Relaxed structures from a DFT study of Bi on Mo's site at the 1/2⟨111⟩ edge dislocation in Mo (Im-3m)

They can include metastable forms and reference structures, such as a clean host or a free molecule. Learned potentials proposed many of the starting structures, and made any amorphous part.

The defect in the dipole's cell (BiMo608), relaxed in PBEsol with the first 431 atoms held:
609
Lattice="39.4671 0 0 0.48 30.9928 -2.5555 0 0 7.6665" pbc="T T T"
Mo 0.737 15.525 -1.279
Mo 19.166 15.548 -1.276
Mo 3.352 15.666 -1.283
Mo 16.553 15.688 -1.271
Mo 5.978 15.79 -1.285
Mo 13.926 15.808 -1.269
Mo 8.623 15.868 -1.281
Mo 11.278 15.875 -1.274
Mo 19.305 20.083 -1.265
Mo 3.249 20.169 -1.292
Mo 16.651 20.191 -1.264
Mo 5.921 20.255 -1.288
Mo 8.605 20.305 -1.281
Mo 11.294 20.31 -1.274
Mo 13.979 20.27 -1.267
Mo 3.116 24.606 -1.279
Mo 16.776 24.633 -1.279
Mo 5.853 24.684 -1.278
Mo 8.585 24.732 -1.278
Mo 11.314 24.739 -1.277
Mo 14.043 24.704 -1.277
Mo 19.711 28.874 -1.284
Mo 2.982 28.958 -1.275
Mo 16.897 29.002 -1.282
Mo 5.782 29.067 -1.276
Mo 8.563 29.141 -1.276
Mo 14.105 29.103 -1.283
Mo 11.332 29.156 -1.281
Mo 7.921 9.15 -0.061
Mo 0.536 0.027 -0.001
Mo 17.433 0.123 -0.001
Mo 3.369 0.162 -0.002
Mo 6.193 0.287 -0.003
Mo 14.602 0.259 -0.001
Mo 8.998 0.365 -0.001
Mo 11.792 0.355 -0.001
Mo 26 4.092 0.002
Mo 28.751 4.053 -0.001
Mo 31.499 4.063 -0.003
Mo 34.255 4.121 -0.004
Mo 23.237 4.174 0.003
Mo 37.024 4.211 -0.005
Mo 0.342 4.321 -0.009
Mo 20.457 4.281 0.006
Mo 3.151 4.448 -0.015
Mo 17.654 4.41 0.012
Mo 6.005 4.602 -0.018
Mo 14.806 4.567 0.015
Mo 11.882 4.737 0
Mo 8.942 4.756 -0.001
Mo 26.061 8.509 -0.007
Mo 28.769 8.474 -0.003
Mo 31.477 8.481 0.001
Mo 34.185 8.527 0.005
Mo 23.36 8.578 -0.009
Mo 36.887 8.604 0.007
Mo 20.668 8.673 -0.008
Mo 39.581 8.703 0.005
Mo 2.783 8.817 0
Mo 17.996 8.785 -0.003
Mo 15.368 8.926 0.015
Mo 5.402 8.957 -0.021
Mo 10.372 9.237 0.008
Mo 28.786 12.909 -0.006
Mo 31.459 12.915 0.003
Mo 26.12 12.958 -0.013
Mo 34.122 12.977 0.009
Mo 23.472 13.054 -0.015
Mo 36.768 13.08 0.011
Mo 20.845 13.179 -0.012
Mo 39.395 13.207 0.009
Mo 2.541 13.349 0.006
Mo 18.233 13.32 -0.008
Mo 5.145 13.5 0.004
Mo 15.631 13.474 -0.004
Mo 7.76 13.626 0.002
Mo 13.021 13.609 -0.001
Mo 10.391 13.67 0
Mo 20.969 17.727 0.007
Mo 39.271 17.75 -0.011
Mo 2.426 17.883 -0.013
Mo 18.353 17.864 0.012
Mo 5.066 17.995 -0.012
Mo 15.719 17.981 0.014
Mo 7.724 18.072 -0.007
Mo 10.396 18.096 0.002
Mo 13.065 18.064 0.01
Mo 2.286 22.367 -0.008
Mo 15.813 22.448 0.007
Mo 18.508 22.36 0.006
Mo 4.986 22.452 -0.007
Mo 7.693 22.509 -0.004
Mo 10.401 22.529 0.001
Mo 13.109 22.507 0.004
Mo 2.124 26.756 0.004
Mo 18.688 26.756 -0.007
Mo 4.898 26.854 0.002
Mo 7.657 26.924 0.001
Mo 10.407 26.95 0
Mo 13.156 26.926 -0.003
Mo 15.914 26.857 -0.004
Mo 21.696 30.924 -0.001
Mo 38.594 30.931 -0.001
Mo 12.836 9.119 0.058
Mo 4.847 6.682 1.25
Mo 7.726 6.818 1.226
Mo 22.242 2.038 1.281
Mo 36.157 2.006 1.274
Mo 38.969 2.127 1.272
Mo 19.421 2.17 1.283
Mo 2.33 2.26 1.269
Mo 16.58 2.319 1.285
Mo 5.179 2.408 1.269
Mo 8.033 2.543 1.271
Mo 13.721 2.477 1.281
Mo 10.875 2.571 1.279
Mo 25.12 6.316 1.276
Mo 27.85 6.268 1.276
Mo 30.578 6.262 1.276
Mo 33.309 6.298 1.277
Mo 22.385 6.396 1.278
Mo 36.044 6.367 1.277
Mo 19.643 6.496 1.283
Mo 38.785 6.46 1.275
Mo 2.066 6.567 1.267
Mo 16.886 6.612 1.296
Mo 14.068 6.742 1.31
Mo 11.056 6.852 1.3
Mo 27.882 10.699 1.27
Mo 30.571 10.69 1.277
Mo 33.258 10.725 1.284
Mo 22.534 10.842 1.262
Mo 25.2 10.752 1.264
Mo 35.934 10.801 1.29
Mo 38.594 10.906 1.29
Mo 1.764 11.03 1.288
Mo 19.887 10.957 1.265
Mo 17.268 11.093 1.27
Mo 4.369 11.178 1.281
Mo 14.681 11.264 1.281
Mo 6.945 11.353 1.271
Mo 12.107 11.42 1.286
Mo 9.524 11.462 1.274
Mo 22.646 15.356 1.27
Mo 38.463 15.43 1.279
Mo 20.036 15.499 1.276
Mo 1.608 15.573 1.275
Mo 17.425 15.642 1.284
Mo 4.225 15.71 1.271
Mo 6.857 15.822 1.271
Mo 14.804 15.772 1.287
Mo 9.509 15.879 1.276
Mo 12.163 15.86 1.284
Mo 1.477 20.097 1.264
Mo 4.138 20.201 1.263
Mo 14.872 20.248 1.29
Mo 17.538 20.157 1.291
Mo 6.814 20.276 1.27
Mo 9.502 20.311 1.276
Mo 12.19 20.302 1.284
Mo 4.029 24.635 1.277
Mo 17.689 24.604 1.276
Mo 6.765 24.704 1.276
Mo 9.495 24.739 1.278
Mo 12.223 24.732 1.278
Mo 14.953 24.684 1.278
Mo 1.106 28.876 1.282
Mo 3.917 28.997 1.28
Mo 17.833 28.961 1.272
Mo 6.712 29.097 1.28
Mo 12.255 29.145 1.275
Mo 15.033 29.074 1.272
Mo 9.486 29.154 1.278
Mo 37.95 4.246 2.55
Mo 1.275 4.361 2.545
Mo 4.096 4.495 2.539
Mo 6.971 4.659 2.537
Mo 26.964 8.493 2.55
Mo 21.564 8.639 2.547
Mo 24.26 8.552 2.547
Mo 6.254 9.014 2.521
Mo 8.748 9.203 2.507
Mo 27.007 12.936 2.544
Mo 24.353 13.019 2.54
Mo 21.718 13.135 2.542
Mo 19.102 13.271 2.546
Mo 0.676 17.796 2.544
Mo 3.303 17.923 2.542
Mo 5.95 18.025 2.544
Mo 3.185 22.398 2.547
Mo 5.887 22.475 2.549
Mo 19.617 26.718 2.547
Mo 1.48 0.072 2.554
Mo 18.378 0.075 2.554
Mo 4.312 0.206 2.554
Mo 15.544 0.216 2.554
Mo 7.13 0.321 2.553
Mo 12.727 0.331 2.556
Mo 9.93 0.373 2.554
Mo 24.16 4.143 2.558
Mo 26.917 4.074 2.557
Mo 29.666 4.051 2.554
Mo 32.417 4.078 2.552
Mo 35.176 4.148 2.552
Mo 21.386 4.243 2.561
Mo 18.592 4.365 2.566
Mo 15.761 4.51 2.57
Mo 12.871 4.684 2.567
Mo 9.923 4.78 2.555
Mo 29.671 8.472 2.554
Mo 32.38 8.492 2.558
Mo 35.087 8.55 2.561
Mo 37.787 8.635 2.562
Mo 1.008 8.739 2.56
Mo 18.882 8.746 2.551
Mo 3.665 8.86 2.552
Mo 16.235 8.876 2.562
Mo 13.665 9.045 2.599
Mo 11.18 9.222 2.593
Mo 29.677 12.905 2.552
Mo 32.348 12.93 2.561
Mo 35.006 13.008 2.566
Mo 37.646 13.12 2.566
Mo 0.801 13.253 2.564
Mo 3.409 13.399 2.561
Mo 16.498 13.422 2.551
Mo 6.015 13.547 2.559
Mo 13.892 13.569 2.553
Mo 8.635 13.652 2.557
Mo 11.269 13.661 2.556
Mo 19.227 17.82 2.566
Mo 16.6 17.945 2.569
Mo 13.952 18.041 2.567
Mo 8.614 18.086 2.55
Mo 11.287 18.092 2.56
Mo 19.405 22.326 2.561
Mo 16.712 22.421 2.562
Mo 8.596 22.52 2.553
Mo 11.304 22.526 2.557
Mo 14.012 22.491 2.56
Mo 3.05 26.791 2.558
Mo 16.837 26.826 2.55
Mo 5.819 26.882 2.557
Mo 8.574 26.938 2.556
Mo 11.323 26.948 2.554
Mo 14.074 26.907 2.552
Mo 39.539 30.976 2.555
Mo 23.177 1.997 3.836
Mo 37.092 2.045 3.829
Mo 20.364 2.124 3.837
Mo 0.443 2.17 3.827
Mo 3.277 2.308 3.824
Mo 17.53 2.267 3.84
Mo 14.674 2.425 3.839
Mo 6.132 2.458 3.825
Mo 8.98 2.568 3.826
Mo 11.822 2.555 3.837
Mo 26.031 6.296 3.831
Mo 28.759 6.262 3.831
Mo 31.488 6.269 3.831
Mo 34.22 6.318 3.832
Mo 23.297 6.366 3.832
Mo 36.957 6.397 3.832
Mo 0.233 6.494 3.828
Mo 20.558 6.461 3.835
Mo 2.987 6.605 3.816
Mo 17.809 6.572 3.845
Mo 5.788 6.724 3.801
Mo 8.73 6.847 3.791
Mo 26.093 10.73 3.821
Mo 28.778 10.691 3.827
Mo 31.467 10.697 3.834
Mo 34.152 10.747 3.842
Mo 23.421 10.809 3.817
Mo 36.823 10.834 3.845
Mo 20.767 10.916 3.819
Mo 39.476 10.945 3.845
Mo 18.138 11.045 3.824
Mo 2.636 11.076 3.842
Mo 5.231 11.236 3.833
Mo 15.54 11.203 3.832
Mo 7.805 11.399 3.826
Mo 12.967 11.376 3.841
Mo 10.387 11.468 3.835
Mo 23.518 15.311 3.824
Mo 36.719 15.337 3.837
Mo 20.905 15.451 3.829
Mo 39.334 15.478 3.833
Mo 2.48 15.62 3.828
Mo 18.296 15.595 3.837
Mo 15.679 15.732 3.841
Mo 5.101 15.752 3.825
Mo 7.739 15.848 3.828
Mo 13.045 15.837 3.841
Mo 10.394 15.881 3.835
Mo 2.362 20.134 3.819
Mo 18.423 20.121 3.846
Mo 5.028 20.23 3.821
Mo 15.762 20.221 3.846
Mo 7.709 20.293 3.827
Mo 10.398 20.313 3.834
Mo 13.085 20.288 3.841
Mo 2.202 24.575 3.833
Mo 18.602 24.572 3.83
Mo 4.942 24.661 3.832
Mo 7.675 24.72 3.832
Mo 10.405 24.741 3.833
Mo 13.133 24.72 3.833
Mo 15.864 24.66 3.832
Mo 2.045 28.918 3.836
Mo 18.771 28.919 3.827
Mo 4.851 29.034 3.835
Mo 15.964 29.04 3.828
Mo 7.638 29.122 3.835
Mo 13.179 29.128 3.829
Mo 10.409 29.159 3.832
Mo 15.018 6.695 3.86
Mo 12.106 6.833 3.881
Mo 19.324 0.027 5.11
Mo 2.425 0.117 5.11
Mo 5.254 0.248 5.109
Mo 16.488 0.17 5.109
Mo 8.065 0.348 5.109
Mo 13.663 0.298 5.111
Mo 10.86 0.369 5.109
Mo 25.081 4.116 5.113
Mo 27.834 4.061 5.111
Mo 30.582 4.054 5.108
Mo 33.335 4.097 5.107
Mo 22.313 4.207 5.115
Mo 36.099 4.179 5.106
Mo 19.526 4.322 5.119
Mo 38.878 4.283 5.103
Mo 2.211 4.403 5.099
Mo 5.047 4.546 5.093
Mo 16.71 4.458 5.126
Mo 13.843 4.626 5.127
Mo 7.948 4.712 5.099
Mo 10.895 4.772 5.108
Mo 25.16 8.528 5.103
Mo 27.866 8.482 5.106
Mo 30.574 8.474 5.11
Mo 33.283 8.508 5.114
Mo 22.462 8.607 5.102
Mo 35.988 8.576 5.117
Mo 19.774 8.708 5.104
Mo 38.685 8.668 5.117
Mo 1.898 8.776 5.114
Mo 17.114 8.829 5.112
Mo 4.54 8.907 5.101
Mo 14.512 8.981 5.139
Mo 7.095 9.082 5.061
Mo 9.574 9.234 5.087
Mo 27.895 12.919 5.101
Mo 30.568 12.907 5.111
Mo 25.235 12.986 5.096
Mo 33.236 12.951 5.118
Mo 35.888 13.042 5.121
Mo 22.594 13.093 5.096
Mo 19.972 13.224 5.099
Mo 38.521 13.163 5.121
Mo 1.672 13.3 5.119
Mo 4.277 13.45 5.115
Mo 17.365 13.37 5.104
Mo 14.762 13.523 5.107
Mo 6.886 13.59 5.114
Mo 12.146 13.64 5.111
Mo 9.513 13.667 5.112
Mo 1.55 17.84 5.099
Mo 20.099 17.774 5.12
Mo 17.478 17.906 5.124
Mo 4.184 17.96 5.098
Mo 14.837 18.013 5.123
Mo 6.836 18.051 5.101
Mo 9.504 18.094 5.109
Mo 12.177 18.081 5.118
Mo 1.388 22.334 5.103
Mo 4.085 22.426 5.103
Mo 17.611 22.392 5.118
Mo 6.79 22.494 5.105
Mo 9.499 22.527 5.11
Mo 12.207 22.519 5.113
Mo 14.913 22.471 5.117
Mo 3.974 26.824 5.113
Mo 17.761 26.792 5.105
Mo 6.739 26.905 5.112
Mo 9.491 26.947 5.111
Mo 12.239 26.94 5.108
Mo 14.993 26.884 5.107
Mo 20.75 30.972 5.11
Mo 12.011 9.179 5.168
Mo 6.746 6.771 6.35
Mo 21.304 2.08 6.392
Mo 38.03 2.085 6.383
Mo 1.385 2.214 6.382
Mo 18.477 2.218 6.394
Mo 4.227 2.357 6.38
Mo 15.628 2.372 6.396
Mo 7.084 2.505 6.384
Mo 12.77 2.521 6.391
Mo 9.927 2.575 6.386
Mo 24.209 6.34 6.387
Mo 26.94 6.28 6.386
Mo 29.668 6.26 6.387
Mo 32.398 6.281 6.387
Mo 35.132 6.341 6.387
Mo 21.472 6.427 6.389
Mo 37.871 6.428 6.387
Mo 1.149 6.53 6.381
Mo 18.727 6.533 6.397
Mo 3.913 6.644 6.367
Mo 15.956 6.653 6.412
Mo 13.098 6.794 6.433
Mo 9.837 6.851 6.375
Mo 26.987 10.712 6.378
Mo 29.674 10.688 6.385
Mo 32.363 10.709 6.392
Mo 24.31 10.779 6.374
Mo 35.044 10.772 6.399
Mo 21.649 10.878 6.373
Mo 37.71 10.868 6.401
Mo 0.888 10.987 6.401
Mo 19.011 11 6.377
Mo 3.505 11.125 6.396
Mo 16.403 11.146 6.383
Mo 6.089 11.297 6.385
Mo 13.826 11.325 6.396
Mo 8.665 11.438 6.381
Mo 11.248 11.452 6.396
Mo 21.775 15.403 6.383
Mo 37.592 15.383 6.391
Mo 29.692 19.514 -1.281
Mo 27.106 19.626 -1.293
Mo 32.278 19.584 -1.267
Mo 24.53 19.796 -1.275
Mo 34.85 19.757 -1.28
Mo 37.446 19.921 -1.29
Mo 21.932 19.951 -1.268
Mo 0.599 20.056 -1.293
Mo 27.853 24.165 -1.305
Mo 25.023 24.307 -1.294
Mo 22.253 24.428 -1.292
Mo 37.099 24.397 -1.267
Mo 0.376 24.509 -1.276
Mo 19.511 24.537 -1.28
Mo 31.096 28.434 -1.271
Mo 28.231 28.464 -1.274
Mo 33.941 28.541 -1.277
Mo 25.38 28.594 -1.286
Mo 22.535 28.738 -1.286
Mo 36.804 28.701 -1.271
Mo 39.634 28.834 -1.274
Mo 31.454 24.108 -1.195
Mo 34.313 24.269 -1.249
Mo 28.799 17.331 -0.003
Mo 31.442 17.337 -0.002
Mo 26.176 17.428 0
Mo 34.064 17.444 -0.005
Mo 23.573 17.577 0.003
Mo 36.667 17.599 -0.007
Mo 28.899 21.762 -0.042
Mo 31.343 21.774 0.04
Mo 26.405 21.953 -0.025
Mo 33.839 21.971 0.017
Mo 23.829 22.122 -0.001
Mo 36.423 22.137 -0.004
Mo 21.186 22.25 0.004
Mo 39.072 22.263 -0.008
Mo 30.14 26.206 -0.001
Mo 27.15 26.342 -0.015
Mo 33.13 26.351 0.011
Mo 24.288 26.504 -0.014
Mo 35.989 26.514 0.01
Mo 21.473 26.637 -0.011
Mo 38.805 26.644 0.007
Mo 30.143 30.626 -0.001
Mo 27.34 30.683 0.002
Mo 32.947 30.688 -0.005
Mo 24.524 30.791 0
Mo 35.765 30.799 -0.002
Mo 28.827 24.104 1.186
Mo 25.958 24.259 1.244
Mo 30.586 1.85 1.274
Mo 25.038 1.932 1.279
Mo 27.819 1.859 1.279
Mo 33.361 1.904 1.275
Mo 27.908 15.137 1.27
Mo 30.564 15.117 1.276
Mo 25.267 15.226 1.266
Mo 33.216 15.175 1.285
Mo 35.849 15.288 1.283
Mo 30.55 19.516 1.276
Mo 27.965 19.573 1.262
Mo 33.136 19.642 1.287
Mo 25.393 19.739 1.275
Mo 35.715 19.815 1.27
Mo 22.8 19.902 1.285
Mo 20.183 20.041 1.29
Mo 38.315 19.969 1.263
Mo 32.421 24.173 1.3
Mo 35.245 24.317 1.289
Mo 23.169 24.387 1.263
Mo 38.015 24.437 1.287
Mo 1.292 24.542 1.277
Mo 20.426 24.502 1.272
Mo 29.187 28.431 1.269
Mo 26.343 28.533 1.274
Mo 32.053 28.47 1.273
Mo 34.903 28.602 1.283
Mo 23.479 28.692 1.268
Mo 37.749 28.746 1.283
Mo 20.649 28.831 1.271
Mo 34.932 17.495 2.549
Mo 37.536 17.648 2.547
Mo 29.708 21.707 2.531
Mo 27.232 21.884 2.517
Mo 24.695 22.068 2.545
Mo 37.301 22.183 2.55
Mo 0.497 22.299 2.546
Mo 28.126 26.279 2.536
Mo 31.191 26.332 2.486
Mo 25.23 26.457 2.533
Mo 22.409 26.593 2.545
Mo 29.681 17.323 2.554
Mo 27.049 17.386 2.554
Mo 32.317 17.365 2.552
Mo 24.439 17.523 2.557
Mo 21.838 17.678 2.562
Mo 32.193 21.811 2.587
Mo 34.697 22.03 2.563
Mo 22.071 22.213 2.561
Mo 34.094 26.411 2.57
Mo 36.932 26.557 2.566
Mo 39.736 26.684 2.561
Mo 28.279 30.65 2.554
Mo 31.075 30.636 2.554
Mo 25.464 30.75 2.556
Mo 33.881 30.716 2.555
Mo 36.709 30.845 2.554
Mo 22.636 30.881 2.555
Mo 28.744 1.848 3.834
Mo 25.97 1.898 3.835
Mo 31.511 1.862 3.83
Mo 34.294 1.938 3.83
Mo 28.793 15.121 3.827
Mo 31.449 15.128 3.835
Mo 26.144 15.19 3.823
Mo 34.096 15.208 3.84
Mo 28.823 19.534 3.816
Mo 31.42 19.541 3.846
Mo 26.243 19.667 3.824
Mo 34 19.684 3.837
Mo 23.666 19.85 3.838
Mo 36.579 19.869 3.824
Mo 21.059 19.997 3.844
Mo 39.19 20.014 3.819
Bi 30.14 24.131 3.828
Mo 26.853 24.202 3.789
Mo 24.104 24.348 3.813
Mo 36.165 24.358 3.849
Mo 21.336 24.465 3.827
Mo 38.933 24.474 3.835
Mo 30.142 28.441 3.833
Mo 27.283 28.499 3.821
Mo 33 28.507 3.843
Mo 24.43 28.642 3.825
Mo 35.853 28.651 3.839
Mo 21.59 28.785 3.825
Mo 38.693 28.79 3.838
Mo 33.417 24.212 3.872
Mo 30.56 17.326 5.108
Mo 27.924 17.355 5.11
Mo 33.193 17.4 5.108
Mo 25.309 17.476 5.113
Mo 35.802 17.544 5.105
Mo 22.705 17.626 5.116
Mo 38.404 17.7 5.102
Mo 30.533 21.71 5.135
Mo 28.051 21.799 5.074
Mo 33.013 21.899 5.142
Mo 25.551 22.014 5.097
Mo 35.555 22.083 5.116
Mo 22.953 22.169 5.113
Mo 38.185 22.226 5.102
Mo 20.295 22.288 5.117
Mo 32.155 26.286 5.129
Mo 26.185 26.401 5.093
Mo 23.345 26.548 5.096
Mo 35.048 26.467 5.129
Mo 37.868 26.6 5.118
Mo 1.199 26.721 5.116
Mo 20.541 26.679 5.102
Mo 29.212 30.634 5.109
Mo 26.407 30.71 5.11
Mo 32.008 30.654 5.111
Mo 23.579 30.838 5.11
Mo 34.825 30.757 5.109
Mo 37.652 30.888 5.109
Mo 29.091 26.328 5.179
Mo 29.665 1.844 6.388
Mo 26.895 1.876 6.391
Mo 32.436 1.881 6.385
Mo 24.109 1.964 6.39
Mo 35.223 1.97 6.386
Mo 29.678 15.115 6.386
Mo 32.333 15.148 6.392
Mo 27.025 15.161 6.377
Mo 34.973 15.246 6.396
Mo 24.391 15.265 6.379
